Relaxed point defects in Ni2Pd5 (I4/mmm)

Each is one defect in a periodic cell, named by the atoms that it adds and removes. Nearby atoms may have rearranged, and its site needn't be the most stable one. Unless it was free, the lattice is the bulk crystal's, which may come from another functional.

One Ni vacancy (Ni23Pd60, net moment 37 μB), relaxed in r2SCAN:
83
Lattice="5.4566 8.185 0 5.4566 -8.185 0 -1.3642 4.0925 -12.9294" pbc="T T T"
Pd 5.456 -2.726 -10.929
Pd 2.725 -0.003 -10.91
Pd 5.459 -0.003 -10.914
Pd 0 2.727 -10.929
Pd 2.721 2.728 -10.929
Pd 5.463 2.728 -10.928
Pd 8.184 2.727 -10.931
Pd 2.721 5.457 -10.93
Pd 5.464 5.458 -10.928
Pd 8.184 5.458 -10.93
Pd 2.724 8.188 -10.917
Pd 5.46 8.188 -10.914
Pd 4.092 -4.093 -8.935
Pd 4.093 -1.383 -8.866
Pd 6.803 -1.378 -8.882
Pd 1.345 1.378 -8.881
Pd 4.093 1.354 -8.922
Pd 6.839 1.379 -8.881
Pd 1.349 4.092 -8.881
Pd 4.092 4.092 -8.933
Pd 6.835 4.092 -8.879
Pd 4.092 6.831 -8.923
Pd 6.838 6.805 -8.88
Pd 4.092 9.567 -8.868
Ni 2.72 0.021 -7.175
Ni 5.465 0.02 -7.176
Ni 8.178 -0.02 -7.176
Ni 2.751 2.726 -7.188
Ni 5.433 2.726 -7.187
Ni 2.751 5.46 -7.188
Ni 5.431 5.459 -7.188
Ni 5.463 8.165 -7.176
Ni 2.82 -2.834 -7.091
Ni 5.367 -2.832 -7.09
Ni -0.092 2.832 -7.09
Ni 8.277 2.832 -7.091
Ni 6.807 -1.389 -5.776
Ni 4.092 -1.302 -5.752
Ni 1.349 1.39 -5.777
Ni 6.836 1.389 -5.777
Ni 6.836 6.795 -5.778
Ni 9.55 1.302 -5.75
Ni 4.093 1.372 -5.747
Ni 1.441 4.092 -5.742
Ni 4.092 4.093 -5.742
Ni 6.744 4.093 -5.743
Ni 4.092 6.813 -5.745
Pd 5.434 -5.432 -4.096
Pd 2.751 -2.752 -4.097
Pd 5.433 -2.753 -4.098
Pd 8.209 2.754 -4.098
Pd 2.72 -0.002 -4.03
Pd 5.465 -0.002 -4.03
Pd 8.176 0.003 -4.029
Pd 2.726 2.722 -4.006
Pd 5.461 2.723 -4.008
Pd 2.725 5.463 -4.007
Pd 5.46 5.463 -4.008
Pd 5.466 8.187 -4.029
Pd 4.093 -4.092 -2.037
Pd 6.802 -4.092 -2.018
Pd 1.374 -1.37 -2.013
Pd 4.094 -1.38 -2.028
Pd 6.812 -1.369 -2.012
Pd 1.355 1.37 -2.012
Pd 4.094 1.355 -2.001
Pd 6.83 1.37 -2.012
Pd 9.549 1.382 -2.029
Pd 4.094 4.092 -1.994
Pd 6.839 4.092 -2.018
Pd 4.093 6.829 -2.001
Pd 5.452 -5.451 0
Pd 2.732 -2.733 -0.005
Pd 5.452 -2.732 0
Pd 8.181 -2.729 -0.005
Pd 0.001 0.003 -0.012
Pd 2.727 -0.003 -0.011
Pd 5.458 -0.003 -0.006
Pd 8.185 0.003 -0.012
Pd 2.724 2.729 -0.005
Pd 5.461 2.729 0
Pd 8.19 2.733 -0.005
Pd 5.461 5.454 0
